Relaxed structures from a DFT study of these cases:
- bulk wurtzite Al0.67Sc0.33N; ordered alloy with zigzag chains of the rarer cation, stress-free
- bulk fcc Al; stress-free
- a shorted capacitor of wurtzite Al0.67Sc0.33N (0001) between Al(111) electrodes; 8 cation planes thick, ordered alloy with zigzag chains of the rarer cation, fcc Al strained to fit the film, abrupt single-domain model

They can include metastable forms, forms that only their symmetry keeps from distorting, and reference structures, such as a clean host or a free molecule. Many lattices were held, and may come from another functional. Learned potentials proposed many of the starting structures, and made any amorphous part.

The film's bulk crystal (Al2ScN3), relaxed in r2SCAN+rVV10 with the lattice free:
{"group": "Cmc2_1", "cell": {"a": 9.81, "b": 5.636, "c": 4.96}, "sites": [["Al", "8b", 0.1714, 0.1644, 0.5003], ["N", "4a", 0, 0.3076, 0.5822], ["N", "8b", 0.1818, 0.1508, 0.1213], ["Sc", "4a", 0, 0.3215, 0.0197]]}

An electrode's bulk crystal (Al), relaxed in r2SCAN+rVV10 with the lattice free:
{"group": "Fm-3m", "cell": {"a": 3.984}, "sites": [["Al", "4a", 0, 0, 0]]}

A periodic stack of film and electrode (36 Al, 24 N and 8 Sc atoms), relaxed in r2SCAN+rVV10 with its third lattice vector free:
68
Lattice="5.6364 0 0 -2.8182 4.9051 0 1.6871 -0.1403 32.2684" pbc="T T T"
Al 2.856 1.747 0.018
Al 0.04 3.28 0.025
N 5.503 0.062 1.941
N 2.923 1.849 1.879
N 0.106 3.181 1.884
Sc 1.938 0.062 2.342
Al 4.71 1.721 2.446
Al 1.893 3.308 2.448
N 4.644 1.829 4.33
N 1.827 3.202 4.331
N 2.041 0.063 4.513
Sc 5.601 0.063 4.877
Al 2.859 1.743 4.921
Al 0.04 3.288 4.921
N 2.937 1.843 6.807
N 0.118 3.187 6.806
N 5.525 0.063 7.025
Sc 1.98 0.063 7.337
Al 4.713 1.748 7.417
Al 1.894 3.283 7.416
N 4.634 1.846 9.294
N 1.816 3.185 9.293
N 2.05 0.063 9.502
Sc 5.591 0.062 9.815
Al 2.859 1.749 9.901
Al 0.042 3.281 9.902
N 2.938 1.854 11.775
N 0.122 3.178 11.777
N 5.513 0.063 11.993
Sc 1.984 0.063 12.273
Al 4.707 1.754 12.393
Al 1.89 3.277 12.398
N 4.626 1.862 14.273
N 1.811 3.169 14.282
N 2.072 0.064 14.415
Sc 5.615 0.068 14.713
Al 2.855 1.727 14.884
Al 0.03 3.302 14.877
N 5.503 0.071 16.826
N 2.914 1.825 16.789
N 0.088 3.201 16.773
Al 4.716 1.713 17.336
Al 1.895 3.327 17.304
Sc 1.905 0.056 17.391
Al 5.94 0.801 20.016
Al 1.701 3.212 20.019
Al 4.496 3.206 20.01
Al 3.129 0.735 20.098
Al 0.311 2.403 22.313
Al 3.133 2.413 22.341
Al 4.556 -0.066 22.356
Al 1.719 -0.051 22.459
Al 4.532 1.561 24.639
Al 0.314 4.004 24.749
Al 1.711 1.593 24.777
Al 3.098 3.985 24.767
Al 3.179 0.717 26.986
Al 5.915 0.769 27.016
Al 4.491 3.115 27.026
Al 1.693 3.171 27.442
Al 1.74 -0.099 29.007
Al 0.378 2.052 29.746
Al 3.287 2.579 29.739
Al 4.174 -0.042 29.895
N 0.646 1.777 31.626
N 3.453 2.974 31.617
N 3.827 -0.084 31.848
Sc 1.656 -0.08 31.977
